Relaxed structures from a DFT study of the aqueous equilibrium [Zr(OH)4(H2O)2] + C3H7NO2 ⇌ [Zr(C3H6NO2)(OH)3(H2O)] + 2 H2O; ligand, in any protonation state: L-alaninate

They can include metastable forms and fragments. Learned potentials proposed many of the starting structures.

A dissolved species (3 C, 11 H, 1 N, 6 O and 1 Zr atoms, singlet), relaxed in B3LYP-D4 in a continuum of water:
22
pbc="F F F"
Zr 0.61 1.079 -1.204
N -0.174 -0.973 -0.261
C -1.334 -0.778 0.634
C -1.487 -1.88 1.677
C -1.265 0.634 1.236
O -1.914 0.931 2.242
O -0.529 1.479 0.585
H -0.4 -1.661 -0.984
H 0.609 -1.37 0.268
H -2.231 -0.757 -0.009
H -2.387 -1.717 2.286
H -0.611 -1.906 2.345
H -1.579 -2.857 1.179
O 1.852 -0.073 -2.264
O 2.193 0.663 0.522
O -0.941 1.215 -2.452
O 1.385 2.93 -1.322
H 2.199 -0.967 -2.147
H 2.107 1.193 1.331
H 3.13 0.708 0.273
H -1.167 0.672 -3.22
H 1.939 3.436 -0.714

A dissolved species (3 C, 13 H, 1 N, 7 O and 1 Zr atoms, singlet), relaxed in B3LYP-D4 in a continuum of water:
25
pbc="F F F"
Zr 0.196 -0.538 -1.806
N 0.27 -0.141 2.007
C -0.716 0.967 1.853
C 0.016 2.296 1.67
C -1.655 0.69 0.669
O -1.266 -0.169 -0.197
O -2.715 1.324 0.609
H 0.884 -0.247 1.123
H 0.883 0.038 2.811
H -1.326 0.995 2.767
H 0.683 2.482 2.525
H 0.613 2.291 0.745
H -0.715 3.114 1.616
O -0.107 1.388 -2.348
O 0.214 -2.7 -0.841
O 1.626 -0.333 -0.27
O 1.716 -0.884 -3.111
O -1.162 -1.493 -2.979
H -0.199 -1.038 2.177
H -0.794 1.944 -1.954
H -0.57 -3.262 -0.946
H 0.461 -2.755 0.096
H 2.422 -0.882 -0.251
H 2.635 -0.659 -2.912
H -1.396 -2.427 -3.054

A dissolved species (3 C, 11 H, 1 N, 6 O and 1 Zr atoms, singlet), relaxed in B3LYP-D4 in a continuum of water:
22
pbc="F F F"
Zr -0.876 -2.24 -0.329
N 0.651 2.106 1.612
C 0.165 1.896 0.213
C 1.219 2.354 -0.79
C -0.216 0.434 0.029
O -0.021 -0.393 0.964
O -0.718 0.071 -1.068
H -0.047 1.81 2.307
H 0.859 3.1 1.779
H -0.751 2.497 0.109
H 1.463 3.413 -0.626
H 2.135 1.751 -0.697
H 0.822 2.241 -1.808
O -0.699 -3.788 0.962
O -1.699 -2.984 -2.016
O 1.055 -2.269 -0.964
O -2.625 -1.577 0.46
H 1.512 1.571 1.799
H 0.089 -4.35 0.982
H -1.166 -3.287 -2.766
H 1.763 -1.615 -0.996
H -2.916 -0.74 0.843

A dissolved species (3 C, 13 H, 1 N, 7 O and 1 Zr atoms, singlet), relaxed in B3LYP-D4 in a continuum of water:
25
pbc="F F F"
Zr -0.467 -1.155 0.363
N 1.439 0.204 -0.27
C 1.115 1.572 -0.725
C 1.039 1.64 -2.252
C -0.229 1.981 -0.117
O -0.96 1.015 0.321
O -0.569 3.171 -0.095
H 2.014 0.246 0.576
H 2.018 -0.267 -0.969
H 1.874 2.287 -0.371
H 2.016 1.379 -2.688
H 0.282 0.939 -2.637
H 0.776 2.657 -2.575
O 1.051 -2.513 0.152
O 0.229 -0.346 2.445
O -2.766 -0.738 0.88
O -1.227 -2.708 1.502
O -1.121 -1.373 -1.525
H -1.788 -0.799 -1.928
H -0.61 -3.443 1.618
H 1.87 -2.35 -0.335
H -2.94 0.191 1.102
H 0.02 0.572 2.685
H 0.033 -0.887 3.225
H -3.1 -1.273 1.617

A dissolved species with 12 outer waters (3 C, 35 H, 1 N, 18 O and 1 Zr atoms, singlet), relaxed in B3LYP-D4 in a continuum of water:
58
pbc="F F F"
Zr -0.649 0.864 -0.407
N -1.689 -1.004 0.655
C -2.886 -0.607 1.423
C -3.267 -1.597 2.518
C -2.675 0.826 1.929
O -3.247 1.249 2.943
O -1.893 1.555 1.205
H -1.92 -1.729 -0.037
H -1.009 -1.436 1.289
H -3.719 -0.52 0.703
H -4.189 -1.283 3.027
H -2.463 -1.677 3.266
H -3.437 -2.592 2.078
O 0.555 -0.528 -1.251
O 0.831 0.609 1.447
O -2.038 0.973 -1.811
O 0.387 2.562 -0.771
H 0.543 -1.509 -1.256
H 0.808 1.327 2.136
H 1.751 0.546 1.108
H -1.99 0.692 -2.753
H 0.903 3.096 -0.126
O 1.719 2.616 -3.155
H 1.256 2.613 -2.274
H 2.654 2.759 -2.944
O 1.032 0.009 -3.832
H 0.824 -0.201 -2.881
H 1.387 0.926 -3.763
O -1.754 3.267 4.063
H -2.019 4.128 3.705
H -2.362 2.613 3.637
O 2.982 -0.172 -0.11
H 2.184 -0.259 -0.694
H 3.635 0.332 -0.617
O 0.919 -3.291 -1.5
H 1.558 -3.242 -0.746
H 1.435 -3.088 -2.315
O 0.702 -1.973 2.46
H 0.794 -2.049 3.421
H 0.786 -1.012 2.261
O 2.614 -2.878 0.648
H 2.945 -1.998 0.371
H 1.969 -2.66 1.359
O 1.742 4.075 1.135
H 2.701 3.943 1.117
H 1.435 3.606 1.946
O 2.226 -2.507 -3.841
H 3.19 -2.465 -3.756
H 1.936 -1.57 -3.932
O -1.643 0.157 -4.442
H -0.658 0.126 -4.339
H -1.807 0.86 -5.088
O -1.852 -3.155 -1.446
H -2.198 -4.011 -1.153
H -0.874 -3.269 -1.46
O 0.736 2.599 3.246
H 1.274 2.499 4.046
H -0.174 2.857 3.556

A dissolved species with 12 outer waters (3 C, 35 H, 1 N, 18 O and 1 Zr atoms, singlet), relaxed in B3LYP-D4 in a continuum of water:
58
pbc="F F F"
Zr -0.359 0.553 -0.326
N -1.535 -1.35 0.544
C -2.633 -0.976 1.457
C -2.974 -2.057 2.476
C -2.299 0.383 2.085
O -2.821 0.748 3.147
O -1.481 1.12 1.413
H -1.896 -1.914 -0.231
H -0.853 -1.935 1.035
H -3.517 -0.772 0.829
H -3.819 -1.748 3.106
H -2.108 -2.263 3.126
H -3.252 -2.986 1.956
O 0.649 -0.855 -1.403
O 1.127 -0.032 1.338
O -1.861 0.937 -1.628
O 0.681 2.257 -0.519
H 0.867 -1.746 -1.031
H 1.12 0.557 2.137
H 2.065 -0.051 1.019
H -1.62 1.162 -2.559
H 1.262 2.7 0.141
O 1.19 1.712 3.41
H 1.735 1.481 4.177
H 0.327 2.047 3.776
O 1.243 -3.292 -0.311
H 2.121 -3.179 0.134
H 1.383 -3.983 -0.975
O -0.821 1.308 -4.194
H -0.657 0.34 -4.225
H 0.031 1.69 -3.872
O 1.531 2.355 -3.116
H 1.217 2.436 -2.18
H 2.149 1.597 -3.057
O -1.197 2.649 4.282
H -1.856 2.013 3.906
H -1.318 2.604 5.242
O -0.444 -1.45 -3.802
H 0.01 -1.271 -2.934
H 0.154 -2.025 -4.301
O -2.945 -1.548 -2.412
H -2.694 -0.661 -2.07
H -2.184 -1.763 -2.986
O 3.612 -2.786 0.975
H 4.383 -3.244 0.607
H 3.745 -1.834 0.749
O 2.992 0.051 -2.316
H 2.109 -0.336 -2.053
H 3.4 -0.599 -2.908
O 2.2 3.421 1.481
H 3.152 3.261 1.395
H 1.911 2.843 2.227
O 3.652 -0.122 0.324
H 3.554 0 -0.655
H 4.315 0.521 0.616
O -4.347 1.648 -0.775
H -3.449 1.388 -1.104
H -4.947 0.998 -1.168

A dissolved species with 12 outer waters (3 C, 37 H, 1 N, 19 O and 1 Zr atoms, singlet), relaxed in B3LYP-D4 in a continuum of water:
61
pbc="F F F"
Zr 0.769 0.407 -1.167
N 0.762 0.35 2.624
C 0.126 1.695 2.648
C 1.187 2.785 2.797
C -0.727 1.917 1.393
O -0.626 1.072 0.434
O -1.467 2.911 1.373
H 1.398 0.254 1.781
H 1.325 0.214 3.471
H -0.557 1.72 3.509
H 1.772 2.617 3.713
H 1.868 2.791 1.934
H 0.701 3.767 2.871
O 1.049 2.364 -1.557
O 0.356 -1.643 -0.233
O 2.266 0.216 0.342
O 2.118 -0.287 -2.554
O -0.797 -0.111 -2.361
H 0.041 -0.404 2.605
H 0.36 3.054 -1.409
H -0.412 -2.237 -0.424
H 1.073 -2.144 0.208
H 2.893 0.962 0.309
H 3.067 -0.213 -2.375
H -0.922 -0.981 -2.792
O -1.421 -1.469 2.789
H -1.28 -2.427 2.797
H -1.996 -1.285 2.003
O -3.061 3.388 -2.757
H -3.216 2.441 -2.503
H -3.893 3.844 -2.557
O -1.867 -2.99 -0.91
H -2.024 -3.902 -0.623
H -1.667 -3.029 -1.88
O -3.311 0.748 -2.158
H -2.364 0.435 -2.229
H -3.572 0.488 -1.259
O 1.677 -2.84 -3.368
H 1.993 -3.382 -2.608
H 1.859 -1.903 -3.093
O -2.021 -0.175 5.172
H -1.279 0.436 5.295
H -1.82 -0.64 4.328
O 3.495 2.837 -0.399
H 3.397 3.489 0.31
H 2.6 2.783 -0.821
O -2.804 -0.763 0.532
H -2.574 -1.523 -0.045
H -2.103 -0.104 0.358
O -1.007 4.188 -1.089
H -1.268 3.798 -0.227
H -1.741 3.937 -1.699
O 2.851 -2.309 0.773
H 2.973 -2.474 1.719
H 2.79 -1.314 0.661
O -0.991 -2.725 -3.434
H -1.342 -3.003 -4.293
H 0 -2.853 -3.468
O 2.641 -4.271 -1.172
H 1.992 -4.908 -0.836
H 2.732 -3.602 -0.455

A dissolved species with 12 outer waters (3 C, 37 H, 1 N, 19 O and 1 Zr atoms, singlet), relaxed in B3LYP-D4 in a continuum of water:
61
pbc="F F F"
Zr -0.144 1.262 -0.192
N -1.068 1.498 3.432
C -1.716 2.825 3.251
C -0.773 3.951 3.672
C -2.179 2.992 1.797
O -1.764 2.128 0.944
O -2.919 3.944 1.523
H -0.207 1.417 2.812
H -0.786 1.368 4.409
H -2.617 2.838 3.881
H -0.469 3.814 4.721
H 0.127 3.968 3.039
H -1.288 4.917 3.584
O 0.132 3.112 -1.061
O -0.495 -0.794 0.803
O 0.928 1.52 1.593
O 1.56 0.481 -1.052
O -1.482 0.512 -1.538
H -1.745 0.741 3.184
H -0.402 3.862 -0.761
H -1.048 -1.494 0.368
H 0.291 -1.26 1.178
H 1.794 1.091 1.685
H 2.316 0.327 -0.447
H -1.47 -0.318 -2.052
O 2.663 -0.943 -4.684
H 2.652 -0.023 -4.304
H 3.601 -1.16 -4.792
O 2.546 1.442 -3.404
H 2.224 1.111 -2.527
H 1.863 2.104 -3.66
O 1.389 -1.84 -2.406
H 1.435 -0.986 -1.891
H 1.903 -1.66 -3.23
O -3.623 -0.456 0.009
H -2.931 0.018 -0.513
H -3.323 -1.384 -0.049
O 1.731 -2.172 1.598
H 1.729 -2.688 2.418
H 1.826 -2.826 0.859
O 1.848 -3.763 -0.596
H 2.656 -4.262 -0.788
H 1.746 -3.099 -1.332
O -3.221 -0.203 2.739
H -3.345 -0.257 1.758
H -3.176 -1.124 3.034
O -1.991 -2.754 -0.35
H -1.53 -3.598 -0.127
H -1.801 -2.601 -1.305
O 0.46 3.265 -3.726
H 0.738 4.168 -3.937
H 0.313 3.261 -2.739
O -1.254 -1.983 -2.863
H -1.49 -2.257 -3.761
H -0.261 -1.987 -2.81
O 3.353 -0.047 1.066
H 2.91 -0.888 1.331
H 4.305 -0.219 1.104
O -0.494 -5.017 0.14
H 0.379 -4.636 -0.119
H -0.405 -5.234 1.08
